Relaxed structures from a DFT study of gaseous SiF2ClI; name: chlorodifluoroiodosilane

They can include metastable forms and fragments. An ion may have rearranged or come apart. Learned potentials proposed many of the starting structures.

The neutral form of SiF2ClI (1 Cl, 2 F, 1 I and 1 Si atoms, singlet), relaxed in ωB97X-D3(BJ):
5
pbc="F F F"
Si 0.123 0.03 0.015
F 1.297 -0.801 -0.635
F 0.616 1.525 0.139
Cl -0.238 -0.687 1.86
I -1.797 -0.067 -1.379

The cation of SiF2ClI (1 Cl, 2 F, 1 I and 1 Si atoms, charge +1, doublet), relaxed in ωB97X-D3(BJ):
5
pbc="F F F"
Si 0.277 0.043 0.077
F 1.24 -0.826 -0.778
F 0.65 1.551 0.038
Cl -0.24 -0.684 1.83
I -1.927 -0.084 -1.166

The anion of SiF2ClI (1 Cl, 2 F, 1 I and 1 Si atoms, charge -1, doublet), relaxed in ωB97X-D3(BJ):
5
pbc="F F F"
Si -0.132 -0.114 0.154
F 1.108 -0.804 -0.631
F 0.371 1.413 0.363
Cl 0.317 -0.87 2.17
I -1.664 0.374 -2.055
